Relaxed surfaces of VW7 (Im-3m)

Miller indices refer to the conventional cell with roughly a = 6.3 Å. A slab's termination, or an adsorbate's site, needn't be the most stable one. Unless it was free, the lattice is the bulk crystal's, which may come from another functional.

A (110) slab (3 V and 21 W atoms), relaxed in r2SCAN with the first 8 atoms held:
24
Lattice="5.4524 0 0 -1.8175 5.1406 0 0 0 25.8697" pbc="T T F"
W 0 0 11.822
W 2.726 0 11.822
W -0.909 2.57 11.822
V 1.817 2.57 11.822
W 0.909 1.285 14.048
W 3.635 1.285 14.048
W 0 3.855 14.048
W 2.726 3.855 14.048
W 2.726 0 7.433
W -0.909 2.57 7.433
W 1.817 2.57 7.436
V 0 0 7.471
W 0.912 1.289 9.59
W 3.64 1.282 9.582
W -0.005 3.859 9.582
W 2.723 3.851 9.59
V 0 0 16.281
W 2.726 0 16.288
W -0.909 2.57 16.288
W 1.817 2.57 16.281
W 0.899 1.272 18.421
W 3.636 1.284 18.437
W -0.001 3.856 18.437
W 2.736 3.869 18.421

A (211) slab (4 V and 28 W atoms), relaxed in r2SCAN with the first 16 atoms held:
32
Lattice="5.4524 0 0 0 8.9038 0 0 0 23.736" pbc="T T F"
W 1.817 2.226 9.94
W 4.544 2.226 9.94
W 1.817 6.678 9.94
W 4.544 6.678 9.94
W 0 0 11.225
W 2.726 0 11.225
V 0 4.452 11.225
W 2.726 4.452 11.225
W 0.909 2.226 12.511
W 3.635 2.226 12.511
W 0.909 6.678 12.511
W 3.635 6.678 12.511
V 1.817 0 13.796
W 4.544 0 13.796
W 1.817 4.452 13.796
W 4.544 4.452 13.796
W 2.634 2.195 7.54
W 5.347 2.207 7.531
W 2.634 6.709 7.54
W 5.347 6.697 7.531
W 0.879 0 8.648
W 0.867 4.452 8.646
W 3.596 4.452 8.64
V 3.596 0 8.684
W 0.038 2.239 15.078
W 2.759 2.21 15.08
W 0.038 6.665 15.078
W 2.759 6.694 15.08
W 1.041 0 16.152
W 3.765 0 16.201
W 1.03 4.452 16.191
V 3.724 4.452 16.151

A (321) slab (7 V and 49 W atoms), relaxed in r2SCAN with the first 24 atoms held:
56
Lattice="5.4524 0 0 -1.8175 13.6007 0 0 0 25.6772" pbc="T T F"
W 1.817 5.343 10.735
W 4.544 5.343 10.735
W 0.909 12.143 10.735
W 3.635 12.143 10.735
V 0 2.914 11.577
W 2.726 2.914 11.577
W -0.909 9.715 11.577
W 1.817 9.715 11.577
W 0.909 0.486 12.418
W 3.635 0.486 12.418
W 0 7.286 12.418
W 2.726 7.286 12.418
W 0.909 4.857 13.259
W 3.635 4.857 13.259
V 0 11.658 13.259
W 2.726 11.658 13.259
W 1.817 2.429 14.101
W 4.544 2.429 14.101
W 0.909 9.229 14.101
W 3.635 9.229 14.101
W 0 0 14.942
W 2.726 0 14.942
W -0.909 6.8 14.942
V 1.817 6.8 14.942
W -0.082 1.392 7.54
W 2.666 1.379 7.544
W 1.721 8.214 7.547
W -1.033 8.207 7.601
W -0.071 5.818 8.294
W 2.664 5.838 8.291
W -0.966 12.627 8.291
V 1.756 12.636 8.32
W 0.921 3.412 9.022
W 3.646 3.413 9.014
W 0.012 10.232 9.035
W 2.741 10.217 9.023
W 1.817 0.977 9.899
W 4.544 0.986 9.9
W 0.901 7.779 9.894
V 3.632 7.782 9.892
W 0.012 4.361 15.772
W 2.737 4.363 15.784
W -0.905 11.174 15.768
W 1.824 11.17 15.78
V 3.633 1.922 16.626
W 2.702 8.711 16.646
W 0.908 1.928 16.661
W -0.02 8.741 16.656
W 0.988 6.32 17.364
W 3.71 6.316 17.391
W 0.064 13.122 17.397
W 2.791 13.142 17.4
W 1.909 3.918 18.136
W 4.622 3.905 18.116
W 0.991 10.742 18.119
V 3.694 10.758 18.067

A (310) slab (6 V and 42 W atoms), relaxed in r2SCAN with the first 16 atoms held:
48
Lattice="6.2959 0 0 -3.148 9.9547 0 0 0 25.6902" pbc="T T F"
W 1.574 0 11.352
W 4.722 0 11.352
W 0 4.977 11.352
W 3.148 4.977 11.352
W 1.574 2.986 12.347
W 4.722 2.986 12.347
W 0 7.964 12.347
V 3.148 7.964 12.347
W 0 0.995 13.343
W 3.148 0.995 13.343
W -1.574 5.973 13.343
W 1.574 5.973 13.343
V 0 3.982 14.338
W 3.148 3.982 14.338
W -1.574 8.959 14.338
W 1.574 8.959 14.338
W 0 2.893 7.546
W 3.148 2.939 7.561
W -1.517 7.867 7.55
W 1.517 7.867 7.55
W 1.582 1.045 8.371
W 4.714 1.045 8.371
W 3.148 6.018 8.355
V 0 6.058 8.412
W 1.572 3.992 9.336
W 4.724 3.992 9.336
W 3.148 8.966 9.328
W 0 8.969 9.352
W 0 1.987 10.376
V 3.148 1.992 10.377
W -1.582 6.97 10.379
W 1.582 6.97 10.379
W 1.566 2.004 15.322
W 4.73 2.004 15.322
W 0 6.971 15.321
W 3.148 6.97 15.31
V 0 9.949 16.323
W 3.148 9.934 16.34
W -1.57 4.964 16.364
W 1.57 4.964 16.364
W 3.148 2.926 17.301
W -1.57 7.934 17.326
W 1.57 7.934 17.326
W 0 2.919 17.357
W 1.643 0.992 18.108
W 4.652 0.992 18.108
W 0 6.038 18.146
V 3.148 6.103 18.102
